Relaxed surfaces of Mn2FeGe (F-43m)

Miller indices refer to the conventional cell with roughly a = 5.8 Å. A slab's termination, or an adsorbate's site, needn't be the most stable one. Unless it was free, the lattice is the bulk crystal's, which may come from another functional.

A (110) slab (10 Fe, 10 Ge and 20 Mn atoms), relaxed in r2SCAN:
40
Lattice="7.3386 0 0 -2.3354 6.7795 0 0 0 22.5598" pbc="T T F"
Ge 3.755 2.652 7.047
Ge -1.082 6.042 7.047
Mn 3.722 0.103 7.073
Mn 6.223 0.919 7.061
Fe 1.368 1.75 7.07
Mn -1.115 3.493 7.073
Mn 1.386 4.309 7.061
Fe 3.87 5.14 7.07
Mn 2.405 0.804 9.196
Fe 4.873 1.642 9.165
Ge 0.02 2.512 9.211
Mn 2.448 3.348 9.204
Mn 4.906 4.194 9.196
Fe 0.036 5.032 9.165
Ge 2.522 5.902 9.211
Mn 4.949 6.738 9.204
Mn 6.044 0.769 11.28
Fe 1.176 1.594 11.28
Ge 3.681 2.459 11.28
Mn 6.099 3.31 11.28
Mn 1.207 4.158 11.28
Fe 3.678 4.983 11.28
Ge -1.156 5.849 11.28
Mn 1.262 6.7 11.28
Ge 0.02 2.512 13.349
Ge 2.522 5.902 13.349
Mn 2.405 0.804 13.364
Fe 4.873 1.642 13.395
Mn 2.448 3.348 13.356
Mn 4.906 4.194 13.364
Fe 0.036 5.032 13.395
Mn 4.949 6.738 13.356
Mn 3.722 0.103 15.487
Mn 6.223 0.919 15.499
Fe 1.368 1.75 15.49
Ge 3.755 2.652 15.513
Mn -1.115 3.493 15.487
Mn 1.386 4.309 15.499
Fe 3.87 5.14 15.49
Ge -1.082 6.042 15.513

A (100) slab (8 Fe, 8 Ge and 16 Mn atoms), relaxed in r2SCAN with the first 16 atoms held:
32
Lattice="4.1399 0 0 0 8.4258 0 0 0 24.6452" pbc="T T F"
Ge 2.07 0.063 10.092
Mn 0 2.132 10.118
Ge 2.07 4.276 10.092
Mn 0 6.345 10.118
Mn 0 0.003 11.586
Fe 2.07 2.087 11.6
Mn 0 4.215 11.586
Fe 2.07 6.3 11.6
Ge 0 2.097 13.045
Ge 0 6.31 13.045
Mn 2.07 4.166 13.071
Mn 2.07 8.379 13.071
Mn 2.07 2.037 14.538
Mn 2.07 6.249 14.538
Fe 0 4.121 14.553
Fe 0 8.334 14.553
Mn 2.07 0.179 7.01
Mn 2.07 4.391 7.01
Ge 0 2.143 7.188
Ge 0 6.356 7.188
Fe 0 0.026 8.599
Mn 2.07 2.191 8.639
Fe 0 4.239 8.599
Mn 2.07 6.404 8.639
Ge 2.07 4.149 16.021
Ge 2.07 8.362 16.021
Mn 0 1.988 16.074
Mn 0 6.201 16.074
Fe 2.07 2.04 17.564
Fe 2.07 6.253 17.564
Mn 0 4.093 17.703
Mn 0 8.306 17.703

A (111) slab (4 Fe, 4 Ge and 8 Mn atoms, net moment 0.1 μB), relaxed in r2SCAN with the first 6 atoms held:
16
Lattice="4.1399 0 0 -2.0699 3.5852 0 0 0 27.2739" pbc="T T F"
Ge 0 0 11.506
Fe 2.07 1.195 12.318
Mn 0 2.39 13.195
Mn 0 0 14.078
Ge 2.07 1.195 14.976
Fe 0 2.39 15.787
Mn 2.07 1.195 7.207
Ge 0 2.39 8.098
Fe 0 0 8.759
Mn 2.07 1.195 9.754
Mn 0 2.39 10.611
Mn 0 0 16.636
Mn 2.07 1.195 17.624
Fe 0 0 18.988
Ge 0 2.39 19.296
Mn 2.07 1.195 20.242

A (331) slab (8 Fe, 8 Ge and 16 Mn atoms, net moment 0.8 μB), relaxed in r2SCAN with the first 12 atoms held:
32
Lattice="4.1399 0 0 2.0699 9.1569 0 0 0 24.8174" pbc="T T F"
Ge 4.14 4.871 10.566
Mn 2.07 3.411 10.886
Mn 4.14 1.962 11.215
Fe 2.07 0.517 11.548
Ge 2.07 8.279 11.924
Mn 4.14 6.82 12.244
Mn 2.07 5.371 12.573
Fe 4.14 3.926 12.906
Ge 2.07 2.531 13.282
Mn 4.14 1.071 13.602
Mn 4.14 8.779 13.932
Fe 2.07 7.334 14.264
Mn 4.14 1.013 7.216
Fe 4.14 8.607 7.581
Ge 2.07 7.27 7.835
Mn 4.14 5.727 8.068
Mn 2.07 4.264 8.364
Fe 4.14 2.925 8.938
Ge 2.07 1.568 8.956
Mn 4.14 0.027 9.551
Mn 4.14 7.7 9.882
Fe 2.07 6.243 10.173
Ge 4.14 5.961 14.614
Mn 2.07 4.469 14.964
Mn 4.14 3.018 15.221
Fe 2.07 1.532 15.769
Ge 4.14 0.119 16.031
Mn 4.14 7.858 16.472
Mn 2.07 6.455 16.673
Fe 4.14 4.947 16.907
Ge 2.07 3.756 17.471
Mn 4.14 2.231 17.56
